Relaxed surfaces of Se2As23S24Br23 (P1)

Miller indices refer to the conventional cell with roughly a = 16.4 Å, b = 12.0 Å, c = 9.0 Å, alpha = 90.0°, beta = 94.3°, gamma = 90.0°. A slab's termination, or an adsorbate's site, needn't be the most stable one. Unless it was free, the lattice is the bulk crystal's, which may come from another functional.

A (201) slab (46 As, 46 Br, 48 S and 4 Se atoms), relaxed in r2SCAN+rVV10 with the first 49 atoms held:
144
Lattice="12.1937 0 0 -0.1391 25.7893 0 0 0 23.5382" pbc="T T F"
S 1.596 5.978 10.072
S 5.867 6.03 10.101
S 8.218 12.405 10.077
S 0.108 12.488 10.119
S 4.246 12.498 10.077
S 1.78 18.924 10.092
S 5.858 18.933 10.093
S 9.932 18.955 10.091
S 0.113 25.336 10.128
S 4.073 25.355 10.099
S 8.14 25.378 10.102
S 10.156 5.932 10.188
Br 12.167 2.978 10.501
Br 4.053 3.218 10.608
Br 8.066 3.261 10.578
Br 10.134 9.592 10.567
Br 1.982 9.721 10.644
Br 5.994 9.662 10.616
Br -0.022 16.086 10.588
Br 4.068 16.072 10.583
Br 8.111 16.11 10.583
Br 1.872 22.465 10.576
Br 5.922 22.518 10.589
Br 9.963 22.527 10.553
Br 4.017 7.487 12.934
Br 8.087 7.461 12.894
Br 2.067 13.928 12.917
Br 10.184 13.945 12.905
Br 6.113 13.95 12.933
Br 3.913 20.355 12.922
Br 7.975 20.399 12.946
Br 2.063 1.045 12.97
Br 6.14 1.06 13.001
Br 10 1.429 13.019
Br 12.093 7.518 12.984
Se -0.048 20.467 12.989
S 11.747 23.867 13.343
S 6.232 4.579 13.401
S 10.467 4.63 13.394
S 2.21 4.662 13.448
S 3.874 11.109 13.44
S 7.947 11.126 13.429
S 11.998 11.113 13.425
S 2.09 17.514 13.418
S 6.169 17.561 13.436
S 10.321 17.619 13.434
S 3.707 23.979 13.458
S 7.891 24.051 13.455
As 0.917 22.321 14.314
Br 4.018 1.565 6.976
Br 8.086 1.613 7.008
Se 0.073 1.677 7.049
Br 2.014 8.033 7.014
Br 9.883 8.514 6.995
Br 3.998 14.481 6.99
Br 8.04 14.452 6.957
Br 12.056 14.519 7.029
Br 2.008 20.927 6.973
Br 6.062 20.943 6.979
Br 10.141 20.952 6.968
Br 6.062 8.061 7.068
S 11.854 5.057 7.385
S 10.426 11.654 7.441
S 3.796 5.184 7.509
S 7.979 5.275 7.509
S 6.201 11.567 7.461
S 2.172 11.669 7.501
S 3.824 18.11 7.486
S 7.898 18.128 7.481
S 11.949 18.119 7.476
S 2.05 24.514 7.468
S 6.131 24.564 7.486
S 10.286 24.623 7.482
As 1.019 3.514 8.379
As 8.988 10.278 8.543
As 2.641 0.552 8.743
As 11.485 19.96 8.742
As 6.73 0.603 8.768
As 10.902 0.645 8.788
As 5.375 4.21 8.809
As 9.508 4.204 8.849
As 3.25 6.964 8.813
As 7.435 7.041 8.81
As 0.608 10.662 8.846
Se 6.796 13.289 8.797
As 2.656 13.509 8.752
As 10.735 13.471 8.795
As 1.318 17.111 8.808
As 5.405 17.118 8.807
As 9.463 17.13 8.821
As 3.343 19.942 8.761
As 7.407 19.958 8.756
As 0.489 23.523 8.821
As 4.576 23.545 8.823
As 8.66 23.616 8.78
As 11.918 6.747 8.935
As 4.623 10.604 8.858
As 9.046 3.245 14.496
Se 6.824 6.288 14.742
As 10.765 6.446 14.743
As 2.69 6.496 14.699
As 3.394 12.938 14.717
As 11.528 12.949 14.693
As 7.458 12.953 14.709
As 8.713 16.609 14.733
As 2.534 19.332 14.7
As 6.63 19.384 14.721
As 10.816 19.423 14.746
As 7.481 0.012 14.766
As 4.68 3.596 14.811
As 0.666 3.651 14.814
As 1.358 10.1 14.764
As 5.444 10.106 14.759
As 9.503 10.116 14.769
As 0.548 16.506 14.773
As 4.615 16.538 14.763
As 5.256 22.982 14.774
As 9.415 22.974 14.814
As 3.155 25.745 14.772
As 11.81 25.538 14.908
S 8.255 5.404 16.019
S 4.299 5.502 16.022
S 1.819 11.925 16.038
S 5.897 11.932 16.04
S 9.967 11.947 16.036
S 4.121 18.346 16.046
S 8.187 18.375 16.047
S 1.493 24.769 16.028
S 0.155 5.493 16.071
S 0.179 18.319 16.08
S 5.768 24.804 16.062
S 10.066 24.694 16.165
Br -0.113 21.752 16.437
Br 10.197 2.593 16.504
Br 0.008 9.097 16.54
Br 4.101 9.076 16.53
Br 8.141 9.109 16.52
Br 1.927 15.451 16.519
Br 5.974 15.508 16.519
Br 10.029 15.548 16.508
Br 3.905 22.018 16.541
Br 6.048 2.674 16.57
Br 2.051 2.751 16.604
Br 8.002 22.02 16.567

A (101) slab (46 As, 46 Br, 48 S and 4 Se atoms), relaxed in r2SCAN+rVV10 with the first 90 atoms held:
144
Lattice="12.1937 0 0 -0.0938 19.6976 0 0 0 32.455" pbc="T T F"
As 8.987 12.412 11.69
As 4.622 12.821 11.871
As 0.606 12.869 11.853
Br -0.022 18.569 11.877
Br 4.068 18.555 11.877
Br 8.111 18.591 11.865
S 11.841 7.121 12.156
S 3.8 7.263 12.231
S 7.985 7.331 12.207
S 8.218 14.906 12.501
S 0.108 14.998 12.515
S 4.246 14.994 12.472
Br 4.007 3.646 12.814
Br 8.069 3.695 12.824
Se 0.046 3.773 12.844
As 7.447 9.406 12.921
As 3.254 9.347 12.953
As 11.915 9.194 13.13
As 1.011 5.94 13.548
As 5.376 6.715 13.756
As 9.518 6.716 13.797
Br 10.134 12.372 13.817
Br 5.994 12.454 13.842
Br 1.982 12.518 13.851
S 2.184 1.087 14.144
S 6.263 1.138 14.147
S 10.415 1.193 14.128
S 1.596 8.777 14.435
S 5.867 8.836 14.447
S 10.156 8.768 14.559
Br 2.067 17.215 14.749
Br 10.184 17.228 14.732
As 2.631 3.21 14.817
As 6.722 3.265 14.827
As 10.895 3.315 14.828
Br 6.113 17.241 14.757
As 0.622 0.542 15.723
As 4.708 0.562 15.721
As 8.793 0.617 15.658
Br -0.026 6.046 15.75
Br 8.066 6.339 15.738
Br 4.053 6.308 15.779
S 3.874 14.685 16.097
S 7.947 14.698 16.082
S 11.998 14.685 16.083
S 0.252 2.663 16.43
S 4.213 2.672 16.396
S 8.28 2.694 16.392
Br 8.087 11.042 16.678
Br 4.017 11.079 16.708
Br 12.093 11.124 16.747
As 11.534 16.818 16.739
As 3.398 16.812 16.77
As 7.46 16.825 16.758
As 5.452 14.123 17.647
Br 2.011 0.06 17.723
Br 6.061 0.115 17.719
Br 10.102 0.113 17.682
As 1.368 14.116 17.65
As 9.512 14.138 17.657
S 6.232 8.448 18.032
S 10.467 8.494 18.009
S 2.21 8.541 18.052
S 1.826 16.236 18.33
S 5.903 16.245 18.328
S 9.977 16.265 18.319
Br 10 5.329 18.617
Br 2.063 4.948 18.687
Br 6.14 4.972 18.712
As 2.689 10.669 18.697
Se 6.829 10.479 18.8
As 10.767 10.635 18.752
As 9.032 7.522 19.472
As 0.651 7.979 19.635
Br 8.157 13.702 19.647
As 4.668 7.932 19.653
Br 0.023 13.68 19.659
Br 4.113 13.665 19.659
S 11.887 2.232 19.938
S 3.846 2.373 20.013
S 8.03 2.441 19.99
S 8.263 10.016 20.283
S 0.154 10.108 20.297
S 4.291 10.105 20.254
Br 3.958 18.454 20.596
Br 8.02 18.503 20.606
Se -0.003 18.581 20.626
As 3.3 4.458 20.735
As 7.492 4.516 20.703
As 11.96 4.304 20.912
Br 2.11 2.554 7.092
Br 6.163 2.554 7.089
Br 10.24 2.564 7.082
S 3.843 19.623 8.31
S 7.92 19.637 8.307
S 11.972 19.631 8.303
Br 8.043 15.936 8.912
Br 3.992 15.975 8.936
As 3.462 2.033 9.013
As 7.519 2.044 9.007
As 11.602 2.049 8.993
Br 12.051 16.018 8.962
As 1.325 19.045 9.883
As 5.407 19.047 9.878
As 9.472 19.069 9.893
S 10.421 13.395 10.218
S 6.201 13.326 10.253
S 2.17 13.432 10.266
S 1.924 1.432 10.608
S 5.986 1.44 10.601
S 10.069 1.467 10.597
Br 9.893 10.263 10.746
Br 2.019 9.825 10.91
Br 6.078 9.859 10.949
As 2.653 15.563 10.909
Se 6.796 15.368 11.014
As 10.732 15.536 10.96
As 1.047 1.036 21.337
As 5.403 1.821 21.567
As 9.558 1.827 21.611
Br 10.183 7.497 21.581
Br 6.033 7.584 21.613
Br 2.036 7.663 21.618
S 2.111 15.866 21.85
S 6.195 15.924 21.86
S 10.33 16.001 21.857
S 1.635 3.915 22.223
S 5.916 3.953 22.239
S 10.213 3.881 22.368
As 2.579 17.95 22.595
As 6.664 18.02 22.592
As 10.87 18.072 22.62
As 4.662 15.293 23.445
As 8.754 15.388 23.427
Br 0.02 1.132 23.53
Br 4.056 1.426 23.539
As 0.588 15.269 23.466
Br 8.144 1.447 23.564
S 0.234 17.381 24.206
S 4.155 17.382 24.169
S 8.21 17.453 24.165
Br 1.977 14.656 25.339
Br 6.031 14.742 25.34
Br 10.082 14.855 25.364

A (20-1) slab (46 As, 46 Br, 48 S and 4 Se atoms), relaxed in r2SCAN+rVV10 with the first 86 atoms held:
144
Lattice="12.1937 0 0 0.0423 23.8816 0 0 0 31.34" pbc="T T F"
As 1.102 21.282 11.344
Br 2.076 5.66 11.396
Br 8.157 23.506 11.415
Br 6.088 5.637 11.457
Br 10.227 5.595 11.531
Br 4.144 23.54 11.454
Br 0.064 23.456 11.704
Br 10.049 2.227 13.009
Se 0.136 20.137 13.314
Br 2.111 2.215 13.396
Br 6.188 2.244 13.378
Br 4.11 8.149 13.404
Br 8.181 8.112 13.434
Br 12.187 8.197 13.369
Br 2.206 14.104 13.412
Br 6.252 14.118 13.388
Br 10.324 14.09 13.396
Br 4.097 20.081 13.432
Br 8.159 20.101 13.386
As 7.541 4.094 14.243
As 2.783 10.008 14.224
As 3.537 15.995 14.232
As 7.599 15.986 14.217
As 11.674 15.966 14.219
As 6.813 21.969 14.229
As 10.985 21.98 14.179
As 3.348 4.113 14.307
As 10.861 10.054 14.269
As 2.721 21.947 14.281
Se 6.923 10.068 14.431
As 12.009 4.254 14.494
S 5.96 5.466 15.121
S 4.385 11.411 15.103
S 0.247 11.454 15.109
S 1.965 17.399 15.123
S 6.042 17.398 15.114
S 10.116 17.394 15.093
S 4.303 23.378 15.139
S 8.37 23.378 15.116
S 1.69 5.442 15.176
S 10.249 5.562 15.211
S 8.357 11.42 15.196
S 0.342 23.408 15.155
S 8.078 2.96 16.121
S 10.505 20.848 16.107
S 3.894 2.969 16.192
S 2.304 8.928 16.169
S 10.561 8.877 16.205
S 4.013 14.889 16.169
S 8.086 14.877 16.154
S 12.137 14.875 16.167
S 2.274 20.842 16.214
S 6.353 20.856 16.165
S 11.935 2.865 16.315
S 6.326 8.889 16.255
As 5.47 4.344 17.049
As 5.591 16.286 17.046
As 9.651 16.299 17.033
As 8.883 22.223 16.992
As 9.612 4.385 17.057
As 0.745 10.358 17.051
As 4.762 10.365 17.102
As 1.507 16.288 17.053
As 0.713 22.271 17.079
As 4.798 22.273 17.059
As 9.126 10.102 17.463
As 1.105 3.978 17.763
Br 8.16 6.203 17.834
Br 2.121 12.238 17.815
Br 10.15 0.214 17.911
Br 6.109 0.251 17.917
Br 4.147 6.237 17.873
Br 6.133 12.215 17.875
Br 0.163 18.159 17.902
Br 4.252 18.156 17.916
Br 8.296 18.153 17.878
Br 2.06 0.243 17.971
Br 10.273 12.173 17.95
Br 0.067 6.152 18.122
Br 10.094 8.804 19.427
Se 0.139 2.834 19.733
Br 8.162 2.797 19.805
Br 2.251 20.682 19.83
Br 6.297 20.696 19.807
Br 10.369 20.668 19.815
Br 4.1 2.777 19.851
Br 6.225 19.65 6.846
Br 12.119 1.715 6.878
Br 4.041 1.591 6.97
Br 2.136 19.308 6.984
Br 8.13 1.504 7.082
As 2.713 3.4 7.83
As 3.285 21.23 7.792
As 7.497 21.454 7.783
As 10.781 3.466 7.88
Se 6.829 3.415 8.029
As 11.882 21.292 8.084
S 1.522 22.583 8.434
S 4.311 4.823 8.696
S 8.225 4.836 8.7
S 0.157 4.903 8.704
S 5.901 22.783 8.678
S 10.305 22.818 8.778
S 8.086 20.268 9.615
S 2.22 2.337 9.755
S 10.516 2.285 9.799
S 3.821 20.249 9.768
S 6.263 2.294 9.893
S 11.922 20.064 10.006
As 0.696 3.813 10.643
As 5.404 21.65 10.592
As 9.574 21.692 10.63
As 4.72 3.81 10.71
As 9.106 3.516 11.094
As 11.002 4.692 20.623
As 2.714 4.632 20.744
As 6.798 4.641 20.681
As 3.582 22.543 20.679
As 11.726 22.51 20.664
As 7.641 22.55 20.654
S 6.052 0.098 21.54
S 10.146 0.088 21.519
S 8.344 6.077 21.534
S 1.979 0.082 21.562
S 0.366 6.116 21.602
S 4.292 6.064 21.606
S 10.474 3.538 22.505
S 2.24 3.5 22.64
S 6.333 3.513 22.593
S 4.091 21.437 22.6
S 8.151 21.449 22.578
S 12.211 21.416 22.598
As 8.895 4.954 23.415
As 4.799 4.948 23.516
As 0.721 4.98 23.533
As 1.555 22.871 23.487
As 5.634 22.895 23.473
As 9.697 22.901 23.455
Br 8.312 0.834 24.315
Br 10.216 6.767 24.295
Br 0.159 0.788 24.369
Br 4.235 0.809 24.352
Br 6.165 6.71 24.413
Br 2.114 6.707 24.484

A (10-1) slab (46 As, 46 Br, 48 S and 4 Se atoms), relaxed in r2SCAN+rVV10 with the first 102 atoms held:
144
Lattice="12.1937 0 0 -0.003 18.4559 0 0 0 34.1224" pbc="T T F"
As 1.056 13.058 11.664
S 0.202 2.534 11.776
S 4.34 2.496 11.756
S 8.312 2.472 11.846
S 10.513 18.193 11.908
S 2.256 18.254 11.891
S 6.278 18.187 11.959
As 3.492 7.097 12.533
As 7.554 7.094 12.516
As 11.628 7.074 12.511
Br 8.112 15.119 12.505
Br 4.098 15.137 12.553
Br 0.019 14.972 12.758
Se 0.091 11.3 13.114
As 0.7 0.831 13.216
Br 4.052 11.206 13.205
Br 8.114 11.241 13.168
As 4.716 0.821 13.266
As 9.08 0.448 13.514
S 5.997 8.106 13.848
S 10.071 8.11 13.827
S 8.04 5.381 13.947
S 1.919 8.103 13.857
S 3.968 5.387 13.965
S 12.092 5.374 13.958
Br 2.076 2.328 14.586
Br 6.088 2.286 14.635
As 2.676 12.661 14.649
As 6.768 12.699 14.608
As 10.94 12.726 14.566
Br 10.227 2.221 14.69
Br 10.046 17.005 14.904
As 1.461 6.391 15.28
As 5.546 6.392 15.273
As 9.606 6.408 15.265
Br 2.108 16.859 15.263
Br 6.185 16.892 15.256
S 8.325 13.712 15.93
S 6.308 10.983 16.036
S 10.46 10.995 15.98
S 0.297 13.727 15.977
S 4.258 13.703 15.951
S 2.229 10.952 16.077
Br 0.117 7.85 16.727
Br 4.207 7.842 16.739
Br 8.25 7.852 16.703
As 7.538 18.326 16.71
As 3.345 18.322 16.777
As 12.006 18.389 17.001
Br 8.181 3.919 17.35
Br 4.11 3.964 17.335
Br 12.187 4.021 17.318
As 8.838 11.976 17.288
As 0.667 11.991 17.385
As 4.753 12 17.368
S 5.96 0.851 18.011
S 1.69 0.81 18.054
S 10.249 0.91 18.129
S 3.891 16.593 18.147
S 8.075 16.61 18.077
S 11.932 16.454 18.226
As 2.783 5.421 18.75
As 10.861 5.449 18.808
Br 6.106 13.445 18.818
Br 10.147 13.413 18.8
Br 2.057 13.419 18.867
Se 6.923 5.406 18.965
Br 2.206 9.544 19.412
Br 10.324 9.537 19.393
Br 6.252 9.565 19.395
As 5.467 17.585 19.429
As 9.608 17.62 19.45
As 1.102 16.993 19.97
S 4.385 6.431 20.062
S 0.247 6.469 20.082
S 2.304 3.733 20.197
S 10.561 3.672 20.213
S 8.357 6.407 20.152
S 6.326 3.666 20.265
Br 8.16 0.598 20.81
As 3.537 11.032 20.839
As 7.599 11.029 20.821
As 11.674 11.009 20.817
Br 4.147 0.616 20.859
Br 0.067 0.451 21.064
Se 0.136 15.235 21.419
As 0.745 4.766 21.522
Br 4.097 15.141 21.51
Br 8.159 15.175 21.474
As 4.762 4.756 21.572
As 9.126 4.383 21.819
S 10.116 12.044 22.132
S 1.965 12.038 22.163
S 6.042 12.041 22.154
S 4.013 9.322 22.271
S 8.086 9.316 22.252
S 12.137 9.309 22.263
Br 6.133 6.221 22.941
Br 2.121 6.263 22.892
As 6.813 16.634 22.914
As 10.985 16.661 22.871
As 2.721 16.596 22.955
Br 2.091 12.741 6.889
Br 6.182 13.106 6.874
As 3.242 14.258 8.319
As 7.455 14.467 8.383
As 11.841 14.212 8.616
Br 4.072 0.092 9.007
Br 12.14 0.188 8.976
Br 8.148 18.448 9.081
S 1.48 15.294 9.403
S 8.04 12.715 9.686
S 5.86 15.402 9.687
S 3.783 12.647 9.823
S 10.259 15.396 9.797
S 11.877 12.386 9.984
As 2.736 1.477 10.448
As 10.809 1.509 10.508
Se 6.886 1.455 10.665
Br 2.16 5.679 11.077
Br 6.196 5.707 11.062
Br 10.277 5.656 11.071
As 5.365 13.672 11.084
As 9.529 13.694 11.137
Br 10.263 6.198 22.928
Br 10.041 2.641 23.281
As 1.498 10.342 23.596
As 5.573 10.351 23.595
As 9.64 10.362 23.582
S 8.36 17.682 24.21
S 6.333 14.924 24.327
S 10.463 14.944 24.262
S 0.348 17.682 24.271
S 4.294 17.656 24.252
S 2.251 14.89 24.363
Br 0.145 11.744 25.03
Br 4.225 11.756 25.025
Br 8.292 11.779 25.001
As 8.894 15.982 25.6
As 0.724 15.968 25.706
As 4.799 15.964 25.681
Br 10.223 17.379 27.043
Br 6.164 17.328 27.113
Br 2.108 17.288 27.174

A (100) slab (23 As, 23 Br, 24 S and 2 Se atoms), relaxed in r2SCAN+rVV10 with the first 32 atoms held:
72
Lattice="9.1907 0 0 0.0602 12.1935 0 0 0 28.9461" pbc="T T F"
S 4.573 10.344 11.164
As 6.222 0.543 11.462
As 6.23 4.629 11.478
As 6.168 8.714 11.491
Br 8.179 1.922 12.118
Br 8.156 10.014 12.141
Br 8.166 5.972 12.163
Br 2.124 3.948 12.543
Br 2.126 8.01 12.59
Se 2.123 12.181 12.667
As 4.046 2.562 13.239
As 4.045 6.654 13.291
As 4.039 10.826 13.334
S 5.69 0.175 13.634
S 5.677 4.136 13.624
S 5.681 8.203 13.64
As 1.511 0.955 14.876
S 8.948 11.794 15.135
S 8.897 3.754 15.295
S 8.861 7.938 15.34
As 1.296 5.321 15.642
As 1.351 9.463 15.665
Br 3.373 12.102 16.137
Br 3.219 3.989 16.374
Br 3.187 8.002 16.379
Br 6.395 1.983 16.77
Br 6.423 6.06 16.803
Br 6.172 9.922 17.055
As 8.396 3.21 17.444
As 8.67 11.869 17.409
As 8.358 7.403 17.476
S 0.755 1.544 17.75
S 0.291 3.888 6.923
S 0.322 12 6.92
S 0.314 7.956 6.953
As 1.925 1.342 7.301
As 1.954 5.418 7.327
As 1.976 9.486 7.353
Br 3.889 12.184 7.939
Br 3.85 4.056 7.958
Br 3.867 8.131 8.016
Br 6.985 2.055 8.363
Br 7.006 6.119 8.394
Br 7.012 10.181 8.386
As 8.91 3.379 9.067
As 8.929 7.442 9.094
As 8.928 11.524 9.068
S 1.356 1.819 9.437
S 1.371 5.88 9.464
S 1.376 9.979 9.481
S 4.601 2.112 11.085
S 4.598 6.192 11.131
S 0.753 5.816 17.808
S 0.903 10.104 17.811
S 4.021 6.168 19.344
As 5.729 9.006 19.332
S 3.981 10.456 19.389
S 3.971 2.148 19.492
As 5.675 4.632 19.837
As 5.628 0.611 19.901
Br 7.557 10.105 20.453
Br 7.516 6.005 20.578
Br 7.488 1.974 20.68
Br 1.494 8.059 20.815
Br 1.477 3.981 20.967
Br 1.53 12.074 21.081
Se 3.521 6.763 21.455
As 3.365 2.647 21.607
As 3.466 10.705 21.587
S 5.031 0.054 22.036
S 4.997 4.237 21.986
S 5.016 8.16 21.952
